Relaxed structures: Pnma LaLuO3(100) on I-42d CuGaSe2(110)

2 cells of LaLuO3(100) on 2 of CuGaSe2(110), with [010] along [1-10]; the film is strained by −4.5% and −4.6% in the plane and +4.2% along its normal. The learned potential PET-MAD placed the film on the substrate, for up to three pairs of terminations. DFT then relaxed up to 6 Å on each side of the interface, with the rest of the substrate held and the rest of the film rigid, and the same atoms of each slab alone.

The interface (24 Cu, 24 Ga, 28 La, 28 Lu, 84 O and 48 Se atoms), relaxed in r2SCAN+rVV10:
236
Lattice="4.6083 6.4309 0 -8.9742 6.4309 0 0 0 57.6" pbc="T T F"
Se -3.401 2.473 6.68
Se -5.584 8.904 6.68
Se -7.938 5.701 7.021
Se -1.146 5.7 7.021
Cu -1.494 3.41 7.625
Ga -5.898 6.819 7.6
Ga 0.893 6.819 7.6
Cu -3.676 9.841 7.625
Cu -6.474 9.459 8.821
Cu 0.317 9.459 8.821
Se 0.098 2.423 9.034
Se -4.485 5.522 9.03
Se 2.306 5.522 9.03
Ga -2.25 6.434 9.019
Ga 4.541 6.435 9.019
Se -2.085 8.853 9.034
Ga -1.067 3.226 10.99
Se -7.863 5.647 11.009
Se -1.071 5.647 11.009
Cu -5.586 6.423 10.975
Cu 1.205 6.423 10.975
Se -5.537 8.832 10.965
Se 1.254 8.832 10.965
Ga -3.25 9.657 10.99
Cu 0 0 12.968
Se 0.021 2.399 12.983
Ga -4.487 3.215 12.968
Ga 2.304 3.215 12.968
Se -4.448 5.639 12.953
Se 2.343 5.639 12.953
Cu -2.183 6.431 12.968
Se -2.161 8.83 12.983
Cu -1.091 3.215 14.946
Se -1.07 5.615 14.931
Ga -5.579 6.431 14.946
Ga 1.213 6.431 14.946
Cu -3.274 9.646 14.946
Se -3.253 12.045 14.931
Se -3.356 2.424 14.961
Se -5.539 8.855 14.961
Ga 0 0 16.924
Se 0.039 2.424 16.909
Cu -4.487 3.215 16.924
Cu 2.304 3.215 16.924
Se -4.466 5.615 16.939
Se 2.326 5.615 16.939
Ga -2.183 6.431 16.924
Se -2.144 8.855 16.909
Ga -1.091 3.215 18.902
Se -7.843 5.639 18.917
Se -1.052 5.639 18.917
Cu -5.579 6.431 18.902
Cu 1.213 6.431 18.902
Se -5.557 8.83 18.887
Se 1.234 8.83 18.887
Ga -3.274 9.646 18.902
Cu 0 0 20.88
Se 0.021 2.399 20.895
Ga -4.487 3.215 20.88
Ga 2.304 3.215 20.88
Se -4.448 5.639 20.864
Se 2.343 5.639 20.864
Cu -2.183 6.431 20.88
Se -2.161 8.83 20.895
Se -1.07 5.615 22.842
Se -3.253 12.045 22.842
Se -3.356 2.424 22.873
Cu -1.091 3.215 22.858
Ga -5.579 6.431 22.858
Ga 1.213 6.431 22.858
Se -5.539 8.855 22.873
Cu -3.274 9.646 22.858
Se 0.091 2.421 24.752
Se -4.458 5.592 24.841
Ga 4.601 6.423 24.845
Se -2.12 8.862 24.795
Cu -6.636 9.67 24.847
Cu -4.466 3.203 24.851
Se 2.311 5.623 24.878
Ga -2.176 6.433 24.851
Ga -1.058 3.238 26.696
Se -5.503 8.75 26.745
Cu -5.62 6.345 26.779
Se 1.304 8.757 26.756
Ga -3.272 9.682 26.753
Se -1.11 5.654 26.887
Cu 1.196 6.346 26.898
Se -3.305 12.091 26.885
Se -0.002 2.436 28.683
Ga -4.262 3.334 28.696
Se -2.06 8.878 28.716
Ga -6.634 9.512 28.707
Se -4.667 5.667 28.863
Cu -2.384 6.429 28.882
Cu 4.473 6.466 28.912
Se 2.21 5.523 28.951
O -3.574 2.737 30.311
O -5.968 8.856 30.314
O -1.488 5.666 30.501
O -8.037 5.963 30.515
Lu -6.526 4.745 31.332
Lu 0.182 4.688 31.346
La -0.934 7.858 31.34
Lu -2.113 1.517 31.392
Lu -4.363 7.809 31.367
La -5.23 11.065 31.472
O -0.487 2.754 31.614
O -3.407 9.677 31.641
O 0.896 6.637 31.808
La -3.094 4.659 31.919
La -7.678 7.848 31.89
O -4.989 5.953 31.964
O 1.814 4.101 32.699
O 3.589 6.6 32.704
O -2.702 7.255 32.723
O -0.871 9.762 32.707
O -2.737 2.445 33.237
O -5.394 8.294 33.198
O -0.893 4.98 33.283
O -7.309 5.553 33.258
La 1.441 6.207 34.122
La -3.044 9.452 34.092
O 0.788 1.822 34.242
O -3.647 5.005 34.314
Lu -2.028 6.295 34.58
Lu -6.54 9.495 34.572
Lu 0.261 9.485 34.556
Lu -4.222 12.728 34.592
La -5.469 6.295 34.727
La -1.021 3.131 34.841
O -0.344 7.505 34.826
O -4.872 10.744 34.765
O 1.287 4.444 35.73
O 3.066 6.926 35.738
O -3.19 7.687 35.717
O -1.418 10.158 35.706
O -3.244 2.833 36.412
O -1.47 5.313 36.411
O -7.731 6.049 36.412
O -5.957 8.529 36.411
La -0.944 7.936 37.213
La -5.431 11.152 37.213
O -0.386 2.668 37.289
O -4.873 5.883 37.289
Lu 0.223 4.665 37.612
Lu -4.264 7.88 37.612
Lu 2.526 7.881 37.613
Lu -1.961 11.097 37.613
O 0.833 6.66 37.938
O -3.654 9.875 37.938
La -3.094 4.609 38.007
La -7.581 7.824 38.007
O 1.919 4.013 38.804
O 3.695 6.498 38.805
O -2.568 7.228 38.804
O -0.793 9.713 38.805
O -2.63 2.405 39.52
O -0.855 4.888 39.518
O -7.117 5.621 39.52
O -5.342 8.103 39.518
La 1.454 6.216 40.318
La -3.033 9.432 40.318
O 0.774 1.838 40.388
O -3.713 5.054 40.388
Lu -2.019 6.275 40.71
Lu -6.506 9.49 40.71
Lu 0.283 9.489 40.712
Lu -4.204 12.705 40.712
O -0.323 7.491 41.037
O -4.81 10.707 41.037
La -1.008 3.115 41.11
La -5.495 6.33 41.11
O 1.309 4.442 41.913
O 3.075 6.922 41.912
O -3.178 7.658 41.913
O -1.412 10.138 41.912
O -3.244 2.833 42.616
O -1.47 5.313 42.615
O -7.731 6.049 42.616
O -5.957 8.529 42.615
La -0.944 7.936 43.417
La -5.431 11.152 43.417
O -0.386 2.668 43.493
O -4.873 5.883 43.493
Lu 0.223 4.665 43.815
Lu -4.264 7.88 43.815
Lu 2.526 7.881 43.816
Lu -1.961 11.097 43.816
O 0.833 6.66 44.142
O -3.654 9.875 44.142
La -3.094 4.609 44.211
La -7.581 7.824 44.211
O 1.919 4.013 45.008
O 3.695 6.498 45.009
O -2.568 7.228 45.008
O -0.793 9.713 45.009
O -2.63 2.405 45.723
O -0.855 4.888 45.722
O -7.117 5.621 45.723
O -5.342 8.103 45.722
La 1.457 6.22 46.484
La -3.03 9.435 46.484
O 0.777 1.842 46.609
O -3.71 5.057 46.609
Lu -1.999 6.271 46.935
Lu -6.487 9.486 46.935
Lu 0.298 9.478 46.935
Lu -4.189 12.693 46.935
O -0.299 7.479 47.279
O -4.786 10.695 47.279
La -1.027 3.134 47.365
La -5.514 6.349 47.365
O 1.289 4.447 48.09
O 3.081 6.948 48.091
O -3.198 7.663 48.09
O -1.406 10.164 48.091
O -3.145 2.828 48.774
O -1.417 5.239 48.774
O -7.632 6.043 48.774
O -5.904 8.455 48.774
La -0.872 7.889 49.752
La -5.359 11.104 49.752
O -0.553 2.794 49.912
O -5.04 6.01 49.912
Lu 0.378 4.693 49.958
Lu 2.556 7.733 49.959
Lu -4.109 7.909 49.958
Lu -1.931 10.949 49.959
La -3.174 4.673 50.393
La -7.661 7.888 50.393
O 0.846 6.657 50.494
O -3.641 9.873 50.494
O 1.931 3.621 50.925
O 4.07 6.606 50.923
O -2.556 6.836 50.925
O -0.417 9.821 50.923

The strained slab of Pnma LaLuO3(100) alone (28 La, 28 Lu and 84 O atoms), relaxed in r2SCAN+rVV10:
140
Lattice="4.6083 6.4309 0 -8.9742 6.4309 0 0 0 33.6" pbc="T T F"
O -3.703 2.729 6.69
O -1.52 5.775 6.691
O -8.19 5.945 6.69
O -6.007 8.991 6.691
O 1.459 6.202 6.94
O -3.027 9.417 6.94
O -0.479 2.724 7.078
O -4.966 5.939 7.078
La -1.043 7.995 7.113
La -5.53 11.21 7.113
Lu -2.157 1.565 7.499
Lu 0.079 4.686 7.5
Lu -6.645 4.78 7.499
Lu -4.408 7.902 7.499
La -3.202 4.675 7.823
La -7.689 7.891 7.822
O 1.79 4.123 8.811
O 3.534 6.556 8.811
O -2.697 7.339 8.811
O -0.953 9.772 8.81
O -2.706 2.342 9.396
O -0.833 4.955 9.397
O -7.193 5.557 9.396
O -5.32 8.171 9.397
La 1.475 6.191 10.221
La -3.012 9.407 10.22
O 0.76 1.836 10.275
O -3.727 5.052 10.275
Lu -2.042 6.28 10.591
Lu -6.529 9.495 10.591
Lu 0.26 9.492 10.591
Lu -4.227 12.707 10.591
O -0.345 7.494 10.888
O -4.832 10.71 10.888
La -1.02 3.111 10.994
La -5.507 6.327 10.994
O 1.319 4.448 11.821
O 3.076 6.9 11.821
O -3.168 7.664 11.821
O -1.411 10.116 11.821
O -3.245 2.826 12.496
O -1.471 5.306 12.495
O -7.732 6.041 12.496
O -5.958 8.521 12.495
La -0.945 7.929 13.297
La -5.432 11.144 13.297
O -0.388 2.66 13.373
O -4.875 5.876 13.373
Lu 0.222 4.657 13.695
Lu -4.265 7.873 13.695
Lu 2.525 7.874 13.697
Lu -1.962 11.089 13.697
O 0.832 6.652 14.022
O -3.655 9.867 14.022
La -3.095 4.601 14.091
La -7.582 7.817 14.091
O 1.918 4.005 14.888
O 3.693 6.49 14.889
O -2.57 7.221 14.888
O -0.794 9.706 14.889
O -2.631 2.398 15.603
O -0.857 4.88 15.602
O -7.118 5.613 15.603
O -5.344 8.096 15.602
La 1.453 6.209 16.401
La -3.034 9.424 16.401
O 0.772 1.831 16.471
O -3.715 5.046 16.471
Lu -2.021 6.267 16.794
Lu -6.508 9.483 16.794
Lu 0.281 9.482 16.796
Lu -4.206 12.697 16.796
O -0.324 7.484 17.121
O -4.811 10.699 17.121
La -1.009 3.107 17.193
La -5.496 6.323 17.193
O 1.307 4.435 17.996
O 3.074 6.915 17.995
O -3.18 7.65 17.996
O -1.413 10.13 17.995
O -3.245 2.826 18.699
O -1.471 5.306 18.698
O -7.732 6.041 18.699
O -5.958 8.521 18.698
La -0.945 7.929 19.5
La -5.432 11.144 19.5
O -0.388 2.66 19.576
O -4.875 5.876 19.576
Lu 0.222 4.657 19.899
Lu -4.265 7.873 19.899
Lu 2.525 7.874 19.9
Lu -1.962 11.089 19.9
O 0.832 6.652 20.225
O -3.655 9.867 20.225
La -3.095 4.601 20.294
La -7.582 7.817 20.294
O 1.918 4.005 21.091
O 3.693 6.49 21.092
O -2.57 7.221 21.091
O -0.794 9.706 21.092
O -2.631 2.398 21.807
O -0.857 4.88 21.805
O -7.118 5.613 21.807
O -5.344 8.096 21.805
La 1.456 6.212 22.567
La -3.031 9.428 22.567
O 0.775 1.835 22.692
O -3.712 5.05 22.692
Lu -2.001 6.264 23.018
Lu -6.488 9.479 23.018
Lu 0.296 9.47 23.018
Lu -4.191 12.685 23.018
La -1.028 3.127 23.448
La -5.516 6.342 23.448
O -0.301 7.472 23.363
O -4.788 10.687 23.363
O 1.287 4.44 24.173
O 3.08 6.941 24.174
O -3.2 7.655 24.173
O -1.407 10.156 24.174
O -3.146 2.821 24.857
O -1.418 5.232 24.858
O -7.634 6.036 24.857
O -5.905 8.447 24.858
La -0.873 7.881 25.836
La -5.36 11.096 25.836
O -0.554 2.787 25.995
Lu 0.377 4.686 26.042
O -5.041 6.002 25.995
Lu 2.554 7.726 26.042
Lu -4.11 7.901 26.042
Lu -1.933 10.941 26.042
La -3.176 4.666 26.477
La -7.663 7.881 26.477
O 0.845 6.65 26.578
O -3.643 9.865 26.578
O 1.929 3.613 27.009
O 4.069 6.598 27.007
O -2.558 6.829 27.009
O -0.418 9.814 27.007
